Relaxed structures from a DFT study of interstitial N at the basal ⟨a⟩ edge dislocation in Co (P63/mmc)

They can include metastable forms and reference structures, such as a clean host or a free molecule. Learned potentials proposed many of the starting structures, and made any amorphous part.

The defect in the dipole's cell (Co744N, net moment 1232.3 μB), relaxed in RPBE with the first 496 atoms held:
745
Lattice="39.1538 0 0 0.0682 24.4975 2.1788 0 0 8.7151" pbc="T T T"
Co 9.427 5.296 0.511
Co 12.111 5.293 0.528
Co 4.012 5.225 0.642
Co 6.728 5.303 0.561
Co 14.832 5.261 0.603
Co 19.924 0.987 0.742
Co 38.115 0.956 0.746
Co 1.569 1.085 0.725
Co 17.309 1.12 0.718
Co 4.181 1.202 0.7
Co 14.694 1.227 0.691
Co 6.795 1.272 0.68
Co 9.428 1.291 0.673
Co 12.07 1.279 0.676
Co 25.227 4.828 0.71
Co 27.77 4.785 0.712
Co 30.311 4.782 0.713
Co 32.853 4.818 0.712
Co 22.678 4.904 0.705
Co 35.397 4.888 0.71
Co 20.113 5.01 0.694
Co 37.952 4.985 0.704
Co 1.378 5.101 0.686
Co 17.511 5.135 0.667
Co 5.88 9.446 0.857
Co 10.704 9.447 0.927
Co 8.297 9.457 0.914
Co 13.114 9.45 0.887
Co 8.098 3.301 1.234
Co 10.758 3.294 1.22
Co 2.815 3.167 1.345
Co 16.056 3.208 1.316
Co 5.452 3.277 1.287
Co 13.414 3.287 1.257
Co 23.881 2.838 1.432
Co 34.178 2.823 1.438
Co 21.295 2.939 1.408
Co 36.756 2.914 1.421
Co 0.197 3.033 1.391
Co 18.688 3.068 1.37
Co 26.546 6.84 1.409
Co 29.05 6.818 1.407
Co 31.555 6.834 1.409
Co 24.046 6.899 1.417
Co 34.058 6.886 1.416
Co 21.556 6.989 1.432
Co 36.555 6.968 1.428
Co 39.034 7.077 1.449
Co 21.711 11.099 1.433
Co 36.426 11.074 1.426
Co 19.091 7.109 1.463
Co 2.326 7.209 1.496
Co 16.668 7.256 1.538
Co 19.27 11.233 1.478
Co 38.873 11.199 1.466
Co 2.159 11.333 1.507
Co 16.831 11.371 1.524
Co 38.774 15.333 1.453
Co 19.377 15.364 1.459
Co 2.073 15.455 1.482
Co 4.541 15.55 1.504
Co 16.923 15.485 1.489
Co 7.018 15.61 1.521
Co 9.498 15.634 1.53
Co 11.977 15.621 1.527
Co 14.454 15.571 1.511
Co 4.726 7.351 1.606
Co 4.603 11.448 1.552
Co 7.053 11.51 1.598
Co 9.497 11.519 1.625
Co 11.937 11.513 1.614
Co 14.385 11.471 1.573
Co 7.105 7.394 1.748
Co 14.284 7.38 1.679
Co 9.499 7.357 1.81
Co 11.901 7.366 1.789
Co 8.084 5.301 2.708
Co 10.768 5.293 2.689
Co 13.466 5.29 2.739
Co 2.685 5.163 2.847
Co 16.184 5.202 2.819
Co 5.364 5.279 2.782
Co 24.104 8.946 2.848
Co 34.017 8.931 2.846
Co 21.228 0.921 2.93
Co 36.815 0.895 2.934
Co 0.264 1.021 2.915
Co 2.875 1.147 2.892
Co 18.617 1.054 2.909
Co 5.487 1.244 2.867
Co 16.001 1.18 2.883
Co 8.109 1.286 2.854
Co 10.75 1.288 2.852
Co 13.384 1.26 2.861
Co 26.499 4.802 2.89
Co 29.041 4.779 2.891
Co 31.582 4.795 2.891
Co 34.124 4.849 2.89
Co 23.953 4.862 2.887
Co 36.673 4.933 2.886
Co 0.084 5.042 2.875
Co 21.398 4.954 2.88
Co 18.818 5.07 2.862
Co 21.639 9.041 2.872
Co 36.488 9.019 2.867
Co 38.945 9.135 2.894
Co 19.189 9.169 2.905
Co 2.234 9.27 2.934
Co 19.297 13.301 2.887
Co 38.848 13.268 2.879
Co 2.138 13.397 2.919
Co 16.854 13.429 2.932
Co 2 17.507 2.923
Co 17 17.535 2.927
Co 4.494 17.596 2.936
Co 14.507 17.618 2.94
Co 6.996 17.656 2.944
Co 9.501 17.681 2.947
Co 12.005 17.668 2.946
Co 1.774 21.559 2.94
Co 17.234 21.588 2.938
Co 4.356 21.657 2.92
Co 6.929 21.723 2.91
Co 12.077 21.736 2.91
Co 14.652 21.68 2.919
Co 9.502 21.751 2.907
Co 16.754 9.315 2.956
Co 4.665 9.403 2.997
Co 14.325 9.43 3.032
Co 4.591 13.5 2.958
Co 14.402 13.522 2.971
Co 7.047 13.562 2.987
Co 9.499 13.581 2.998
Co 11.949 13.57 2.994
Co 9.501 9.449 3.107
Co 7.091 9.462 3.068
Co 11.908 9.45 3.091
Co 6.774 3.299 3.437
Co 9.428 3.297 3.399
Co 12.088 3.293 3.412
Co 1.503 3.099 3.549
Co 17.375 3.14 3.523
Co 4.133 3.23 3.496
Co 14.736 3.26 3.465
Co 22.59 2.884 3.6
Co 35.466 2.864 3.609
Co 19.995 3.001 3.57
Co 38.051 2.971 3.586
Co 27.798 6.824 3.586
Co 30.302 6.821 3.586
Co 22.799 6.94 3.602
Co 25.295 6.865 3.591
Co 32.807 6.855 3.591
Co 35.308 6.923 3.6
Co 20.319 7.046 3.622
Co 37.798 7.02 3.615
Co 1.109 7.141 3.646
Co 37.65 11.134 3.625
Co 20.49 11.164 3.634
Co 0.845 15.397 3.647
Co 3.142 19.59 3.646
Co 15.861 19.616 3.647
Co 5.689 19.667 3.643
Co 8.231 19.712 3.642
Co 10.772 19.718 3.642
Co 13.314 19.685 3.644
Co 0.411 23.512 3.613
Co 18.601 23.545 3.607
Co 3.012 23.633 3.595
Co 5.606 23.722 3.579
Co 13.402 23.739 3.573
Co 15.998 23.662 3.589
Co 8.2 23.768 3.565
Co 10.802 23.773 3.561
Co 17.873 7.18 3.671
Co 3.531 7.281 3.721
Co 0.939 11.266 3.665
Co 18.051 11.304 3.68
Co 3.38 11.396 3.708
Co 15.61 11.429 3.727
Co 18.152 15.428 3.654
Co 3.305 15.506 3.672
Co 15.69 15.533 3.68
Co 5.779 15.585 3.692
Co 8.258 15.627 3.706
Co 10.738 15.632 3.709
Co 13.216 15.601 3.699
Co 0.583 19.487 3.654
Co 18.421 19.517 3.656
Co 15.473 7.331 3.782
Co 5.828 11.487 3.755
Co 8.277 11.519 3.794
Co 10.717 11.517 3.803
Co 13.16 11.499 3.775
Co 5.916 7.396 3.861
Co 13.095 7.382 3.925
Co 8.299 7.373 3.97
Co 10.701 7.354 3.988
Co 6.728 5.302 4.919
Co 9.427 5.296 4.868
Co 12.111 5.294 4.886
Co 14.694 1.227 5.049
Co 6.795 1.272 5.037
Co 9.428 1.291 5.031
Co 12.07 1.279 5.034
Co 1.378 5.101 5.043
Co 17.511 5.135 5.024
Co 4.011 5.226 4.999
Co 14.831 5.261 4.96
Co 25.342 8.911 5.017
Co 32.779 8.901 5.016
Co 22.87 8.989 5.038
Co 35.254 8.971 5.035
Co 19.924 0.987 5.099
Co 38.115 0.956 5.104
Co 1.569 1.085 5.083
Co 17.309 1.12 5.075
Co 4.181 1.202 5.058
Co 25.227 4.828 5.067
Co 27.77 4.785 5.07
Co 30.311 4.782 5.07
Co 32.853 4.818 5.07
Co 22.678 4.904 5.063
Co 35.397 4.888 5.068
Co 20.113 5.01 5.052
Co 37.952 4.985 5.061
Co 20.412 9.102 5.065
Co 37.719 9.074 5.058
Co 1.014 9.201 5.09
Co 17.97 9.241 5.106
Co 3.45 9.34 5.14
Co 0.915 13.334 5.078
Co 18.077 13.368 5.088
Co 3.363 13.453 5.117
Co 15.628 13.481 5.131
Co 0.76 17.452 5.092
Co 18.241 17.482 5.096
Co 3.245 17.555 5.109
Co 5.744 17.63 5.119
Co 13.257 17.647 5.123
Co 15.755 17.58 5.113
Co 8.248 17.673 5.125
Co 10.753 17.679 5.126
Co 0.477 21.499 5.134
Co 18.531 21.53 5.132
Co 3.067 21.612 5.108
Co 15.941 21.639 5.106
Co 5.642 21.695 5.093
Co 8.215 21.742 5.087
Co 10.789 21.749 5.087
Co 13.364 21.713 5.092
Co 5.88 9.446 5.214
Co 15.539 9.382 5.171
Co 13.114 9.45 5.245
Co 5.819 13.536 5.153
Co 8.274 13.576 5.174
Co 10.724 13.579 5.176
Co 13.175 13.552 5.164
Co 10.704 9.447 5.285
Co 8.297 9.457 5.272
Co 5.452 3.278 5.645
Co 8.099 3.301 5.591
Co 10.759 3.294 5.577
Co 13.414 3.287 5.615
Co 0.197 3.033 5.748
Co 18.688 3.068 5.727
Co 2.815 3.167 5.703
Co 16.056 3.208 5.674
Co 6.902 23.75 5.75
Co 9.5 23.775 5.739
Co 12.103 23.761 5.744
Co 23.881 2.838 5.789
Co 34.178 2.823 5.795
Co 21.295 2.939 5.766
Co 36.756 2.914 5.778
Co 26.546 6.84 5.767
Co 29.05 6.818 5.765
Co 31.555 6.834 5.767
Co 24.046 6.899 5.774
Co 34.058 6.886 5.774
Co 21.556 6.989 5.789
Co 36.555 6.968 5.786
Co 19.091 7.109 5.82
Co 39.034 7.077 5.806
Co 21.711 11.099 5.791
Co 36.426 11.074 5.784
Co 19.27 11.233 5.835
Co 38.873 11.199 5.823
Co 38.774 15.333 5.81
Co 19.377 15.364 5.816
Co 2.073 15.455 5.839
Co 16.923 15.485 5.847
Co 1.865 19.542 5.828
Co 4.416 19.633 5.823
Co 17.138 19.57 5.829
Co 6.96 19.694 5.821
Co 9.501 19.72 5.82
Co 12.043 19.706 5.822
Co 14.587 19.655 5.824
Co 38.261 23.447 5.803
Co 19.906 23.478 5.797
Co 1.712 23.575 5.783
Co 17.298 23.608 5.777
Co 4.309 23.683 5.766
Co 14.7 23.706 5.76
Co 2.326 7.209 5.854
Co 16.668 7.256 5.895
Co 2.159 11.333 5.865
Co 4.603 11.448 5.91
Co 16.831 11.371 5.882
Co 14.385 11.471 5.93
Co 4.541 15.55 5.861
Co 7.018 15.61 5.879
Co 9.498 15.634 5.888
Co 11.977 15.621 5.884
Co 14.454 15.571 5.869
Co 4.726 7.352 5.964
Co 14.284 7.38 6.036
Co 7.053 11.51 5.956
Co 9.497 11.519 5.982
Co 11.937 11.513 5.972
Co 7.105 7.393 6.106
Co 11.901 7.366 6.147
Co 9.498 7.357 6.167
Co 10.768 5.293 7.047
Co 5.364 5.28 7.14
Co 8.084 5.301 7.065
Co 13.467 5.29 7.097
Co 2.875 1.147 7.249
Co 5.487 1.244 7.225
Co 16.001 1.18 7.24
Co 8.109 1.286 7.211
Co 10.75 1.288 7.21
Co 13.385 1.26 7.218
Co 26.499 4.802 7.247
Co 29.041 4.779 7.249
Co 31.582 4.795 7.249
Co 34.124 4.849 7.248
Co 23.953 4.862 7.244
Co 36.673 4.933 7.244
Co 0.084 5.042 7.233
Co 21.398 4.954 7.237
Co 18.818 5.07 7.22
Co 2.685 5.163 7.205
Co 16.184 5.202 7.176
Co 24.104 8.946 7.205
Co 34.017 8.931 7.204
Co 21.639 9.041 7.229
Co 36.488 9.019 7.225
Co 19.297 13.3 7.245
Co 38.848 13.268 7.237
Co 21.228 0.921 7.288
Co 36.815 0.895 7.292
Co 0.264 1.021 7.273
Co 18.617 1.054 7.266
Co 38.945 9.135 7.252
Co 19.189 9.169 7.262
Co 2.234 9.27 7.291
Co 16.754 9.314 7.314
Co 2.138 13.397 7.276
Co 16.854 13.429 7.289
Co 4.591 13.5 7.315
Co 14.402 13.522 7.328
Co 7.047 13.562 7.345
Co 2 17.507 7.28
Co 17.001 17.535 7.285
Co 4.494 17.596 7.293
Co 14.507 17.618 7.297
Co 6.996 17.656 7.302
Co 9.501 17.681 7.305
Co 12.005 17.668 7.304
Co 1.774 21.558 7.298
Co 17.234 21.588 7.296
Co 4.356 21.658 7.278
Co 6.929 21.723 7.268
Co 12.077 21.736 7.267
Co 14.652 21.68 7.276
Co 9.502 21.751 7.265
Co 4.665 9.403 7.354
Co 14.325 9.43 7.389
Co 7.091 9.461 7.426
Co 11.908 9.45 7.449
Co 9.499 13.581 7.356
Co 11.949 13.57 7.351
Co 9.501 9.449 7.464
Co 6.773 3.299 7.794
Co 9.428 3.296 7.756
Co 12.088 3.293 7.769
Co 14.736 3.26 7.823
Co 19.995 3.001 7.927
Co 38.051 2.971 7.944
Co 1.503 3.099 7.906
Co 17.375 3.14 7.881
Co 4.133 3.23 7.853
Co 27.798 6.824 7.944
Co 30.302 6.821 7.944
Co 25.295 6.865 7.948
Co 32.807 6.855 7.948
Co 5.605 23.722 7.937
Co 13.402 23.739 7.93
Co 15.998 23.662 7.947
Co 8.2 23.768 7.922
Co 10.802 23.773 7.919
Co 22.59 2.884 7.958
Co 35.466 2.864 7.967
Co 22.799 6.94 7.959
Co 35.308 6.923 7.958
Co 20.319 7.046 7.98
Co 37.798 7.02 7.973
Co 1.109 7.141 8.003
Co 17.873 7.18 8.028
Co 37.65 11.134 7.982
Co 20.49 11.164 7.992
Co 0.939 11.266 8.022
Co 18.051 11.304 8.037
Co 0.845 15.397 8.005
Co 18.152 15.428 8.011
Co 3.305 15.506 8.03
Co 15.69 15.532 8.037
Co 5.779 15.585 8.049
Co 0.583 19.487 8.012
Co 18.421 19.517 8.013
Co 3.142 19.59 8.003
Co 15.861 19.616 8.005
Co 5.689 19.667 8
Co 8.231 19.712 7.999
Co 10.772 19.718 8
Co 13.314 19.685 8.001
Co 0.411 23.512 7.971
Co 18.601 23.545 7.965
Co 3.012 23.633 7.953
Co 3.531 7.281 8.078
Co 15.473 7.33 8.139
Co 3.38 11.396 8.066
Co 15.61 11.429 8.085
Co 5.828 11.487 8.112
Co 13.16 11.5 8.132
Co 8.258 15.627 8.063
Co 10.738 15.632 8.067
Co 13.216 15.601 8.056
Co 5.916 7.397 8.218
Co 8.276 11.519 8.152
Co 10.717 11.517 8.16
Co 8.298 7.372 8.327
Co 10.701 7.354 8.346
Co 13.095 7.382 8.282
Co 25.342 8.911 9.374
Co 32.779 8.901 9.373
Co 22.87 8.989 9.395
Co 35.254 8.971 9.392
Co 20.412 9.102 9.423
Co 37.719 9.074 9.416
Co 1.014 9.201 9.448
Co 0.915 13.334 9.435
Co 18.077 13.368 9.446
Co 0.76 17.452 9.449
Co 5.642 21.695 9.45
Co 8.215 21.742 9.444
Co 10.789 21.749 9.444
Co 13.364 21.713 9.449
Co 17.97 9.241 9.464
Co 3.45 9.34 9.498
Co 15.539 9.382 9.529
Co 3.363 13.453 9.475
Co 5.819 13.536 9.511
Co 15.628 13.481 9.489
Co 8.274 13.576 9.531
Co 10.724 13.579 9.534
Co 13.175 13.551 9.521
Co 18.241 17.482 9.453
Co 3.245 17.555 9.466
Co 5.744 17.63 9.477
Co 13.257 17.647 9.48
Co 15.755 17.58 9.471
Co 8.248 17.673 9.482
Co 10.753 17.679 9.484
Co 0.477 21.499 9.492
Co 18.531 21.53 9.49
Co 3.066 21.612 9.465
Co 15.941 21.639 9.463
Co 1.712 23.575 10.14
Co 17.298 23.608 10.134
Co 4.309 23.683 10.124
Co 6.902 23.75 10.108
Co 14.7 23.706 10.117
Co 9.5 23.776 10.097
Co 12.103 23.761 10.102
Co 1.865 19.542 10.185
Co 4.416 19.632 10.18
Co 17.138 19.57 10.187
Co 6.96 19.694 10.178
Co 9.501 19.72 10.178
Co 12.043 19.706 10.179
Co 14.587 19.655 10.181
Co 38.261 23.447 10.16
Co 19.906 23.478 10.154
Co 27.722 0.733 0.791
Co 30.329 0.729 0.792
Co 25.122 0.778 0.775
Co 32.927 0.765 0.777
Co 35.518 0.843 0.763
Co 22.527 0.865 0.76
Co 24.243 15.086 1.344
Co 33.906 15.069 1.341
Co 29.032 2.748 1.446
Co 26.456 2.775 1.442
Co 31.606 2.767 1.445
Co 26.614 10.931 1.364
Co 29.065 10.911 1.352
Co 31.517 10.924 1.362
Co 24.16 10.995 1.393
Co 33.973 10.979 1.389
Co 21.814 15.221 1.414
Co 36.336 15.194 1.409
Co 29.077 17.117 2.502
Co 26.674 17.131 2.583
Co 31.482 17.123 2.581
Co 26.622 12.982 2.746
Co 29.07 12.965 2.727
Co 31.518 12.974 2.745
Co 24.294 17.132 2.718
Co 33.861 17.114 2.714
Co 26.579 8.883 2.83
Co 29.059 8.861 2.823
Co 31.539 8.876 2.83
Co 24.177 13.048 2.794
Co 33.964 13.031 2.791
Co 36.408 13.134 2.837
Co 21.735 13.16 2.841
Co 21.904 17.282 2.841
Co 36.251 17.255 2.838
Co 23.826 0.817 2.947
Co 34.222 0.8 2.95
Co 19.471 17.421 2.901
Co 38.684 17.391 2.898
Co 29.026 0.724 2.972
Co 31.63 0.745 2.963
Co 26.421 0.753 2.962
Co 22.455 21.327 3.02
Co 35.709 21.302 3.021
Co 38.33 21.435 2.973
Co 19.833 21.465 2.971
Co 25.082 21.235 3.069
Co 27.743 21.209 3.127
Co 30.424 21.204 3.128
Co 33.084 21.22 3.07
Co 27.874 15.027 3.415
Co 30.274 15.024 3.414
Co 27.84 10.915 3.534
Co 30.29 10.912 3.534
Co 32.687 15.045 3.484
Co 25.462 15.058 3.486
Co 25.168 2.803 3.618
Co 27.744 2.756 3.624
Co 30.319 2.752 3.625
Co 32.892 2.792 3.622
Co 32.744 10.946 3.552
Co 22.935 11.042 3.591
Co 25.388 10.958 3.555
Co 35.2 11.022 3.585
Co 23.029 15.147 3.561
Co 35.121 15.125 3.556
Co 20.597 15.294 3.618
Co 37.554 15.264 3.612
Co 21.211 23.412 3.63
Co 36.958 23.384 3.635
Co 34.506 19.243 3.733
Co 23.652 19.263 3.733
Co 21.005 19.396 3.678
Co 37.153 19.369 3.677
Co 26.441 23.233 3.673
Co 29.088 23.215 3.673
Co 31.734 23.223 3.675
Co 23.823 23.3 3.657
Co 34.349 23.282 3.661
Co 26.315 19.229 3.778
Co 29.08 19.244 3.801
Co 31.843 19.219 3.779
Co 27.821 17.047 4.714
Co 30.334 17.044 4.713
Co 25.47 17.13 4.824
Co 32.686 17.118 4.821
Co 25.4 13.006 4.946
Co 27.844 12.971 4.909
Co 30.296 12.967 4.908
Co 32.741 12.994 4.944
Co 27.819 8.869 5.005
Co 30.299 8.866 5.004
Co 22.954 13.097 4.997
Co 35.188 13.076 4.993
Co 20.516 13.229 5.043
Co 37.629 13.199 5.037
Co 23.093 17.203 4.966
Co 35.063 17.18 4.963
Co 25.126 0.778 5.135
Co 32.924 0.765 5.137
Co 35.517 0.842 5.121
Co 22.528 0.864 5.118
Co 37.465 17.325 5.053
Co 20.69 17.354 5.056
Co 27.725 0.734 5.151
Co 30.326 0.729 5.151
Co 34.389 21.244 5.228
Co 23.776 21.263 5.228
Co 21.142 21.395 5.172
Co 37.022 21.367 5.173
Co 26.408 21.225 5.271
Co 31.759 21.216 5.272
Co 29.084 21.262 5.315
N 29.079 18.249 5.395
Co 26.661 15.035 5.633
Co 29.074 14.999 5.603
Co 31.488 15.028 5.631
Co 26.614 10.932 5.723
Co 29.065 10.918 5.712
Co 31.517 10.924 5.722
Co 24.16 10.994 5.75
Co 33.973 10.979 5.746
Co 24.244 15.09 5.699
Co 33.905 15.072 5.696
Co 26.456 2.775 5.8
Co 29.032 2.75 5.804
Co 31.605 2.767 5.803
Co 21.813 15.219 5.773
Co 36.338 15.193 5.768
Co 38.45 19.429 5.842
Co 19.708 19.459 5.844
Co 22.519 23.349 5.822
Co 25.128 23.263 5.849
Co 35.652 23.325 5.827
Co 22.318 19.33 5.879
Co 35.84 19.305 5.879
Co 27.754 23.225 5.858
Co 30.421 23.221 5.859
Co 33.046 23.249 5.852
Co 25.022 19.226 5.961
Co 27.627 19.244 6.037
Co 30.532 19.24 6.037
Co 33.136 19.211 5.962
Co 29.077 17.109 6.939
Co 26.636 17.094 6.964
Co 31.519 17.086 6.962
Co 24.176 13.044 7.15
Co 26.627 12.987 7.106
Co 29.07 12.969 7.093
Co 31.513 12.979 7.105
Co 33.965 13.027 7.147
Co 24.279 17.138 7.074
Co 33.877 17.119 7.071
Co 26.579 8.884 7.188
Co 29.059 8.862 7.181
Co 31.539 8.877 7.188
Co 36.409 13.133 7.195
Co 21.734 13.159 7.199
Co 21.896 17.281 7.201
Co 36.259 17.254 7.197
Co 29.026 0.725 7.332
Co 31.628 0.742 7.323
Co 23.826 0.815 7.304
Co 26.423 0.75 7.321
Co 34.222 0.798 7.307
Co 19.47 17.421 7.26
Co 38.685 17.391 7.256
Co 38.33 21.435 7.33
Co 19.833 21.465 7.329
Co 25.1 21.224 7.438
Co 33.066 21.21 7.439
Co 22.457 21.326 7.377
Co 35.708 21.302 7.377
Co 27.751 21.206 7.492
Co 30.416 21.202 7.492
Co 25.451 15.046 7.844
Co 27.868 15.042 7.788
Co 30.281 15.038 7.787
Co 32.698 15.033 7.841
Co 27.839 10.917 7.893
Co 30.291 10.913 7.892
Co 32.745 10.948 7.91
Co 22.935 11.041 7.949
Co 25.387 10.959 7.912
Co 35.2 11.021 7.943
Co 23.026 15.148 7.919
Co 35.123 15.126 7.915
Co 25.169 2.803 7.974
Co 27.744 2.757 7.981
Co 30.319 2.753 7.983
Co 32.892 2.791 7.978
Co 20.595 15.293 7.976
Co 37.555 15.263 7.971
Co 21.006 19.398 8.036
Co 37.152 19.37 8.035
Co 26.445 23.23 8.032
Co 29.088 23.211 8.037
Co 31.73 23.221 8.034
Co 23.826 23.296 8.013
Co 34.347 23.277 8.017
Co 21.212 23.412 7.987
Co 36.957 23.384 7.993
Co 34.502 19.247 8.087
Co 23.655 19.268 8.087
Co 26.384 19.2 8.185
Co 31.775 19.191 8.186
Co 29.08 19.219 8.263
Co 27.869 17.135 9.086
Co 30.286 17.131 9.085
Co 25.478 17.107 9.18
Co 32.677 17.095 9.178
Co 25.402 13.007 9.306
Co 27.847 12.971 9.272
Co 30.293 12.968 9.272
Co 32.738 12.995 9.304
Co 23.102 17.208 9.325
Co 35.053 17.185 9.321
Co 27.819 8.867 9.362
Co 30.299 8.864 9.362
Co 22.955 13.096 9.354
Co 35.187 13.075 9.35
Co 20.516 13.229 9.401
Co 37.628 13.199 9.395
Co 37.462 17.326 9.412
Co 20.693 17.355 9.416
Co 21.141 21.396 9.53
Co 37.022 21.368 9.531
Co 26.421 21.205 9.647
Co 31.746 21.196 9.647
Co 34.393 21.247 9.582
Co 23.773 21.266 9.582
Co 29.084 21.21 9.683
Co 29.074 15.036 9.946
Co 26.666 15.046 9.987
Co 31.483 15.038 9.985
Co 22.319 19.332 10.236
Co 35.839 19.308 10.236
Co 38.45 19.429 10.2
Co 19.707 19.459 10.201
Co 27.763 23.218 10.213
Co 30.413 23.214 10.214
Co 33.041 23.244 10.203
Co 22.519 23.349 10.18
Co 25.133 23.258 10.201
Co 35.652 23.326 10.184
Co 25.001 19.217 10.302
Co 33.157 19.202 10.303
Co 27.731 19.202 10.381
Co 30.428 19.198 10.381
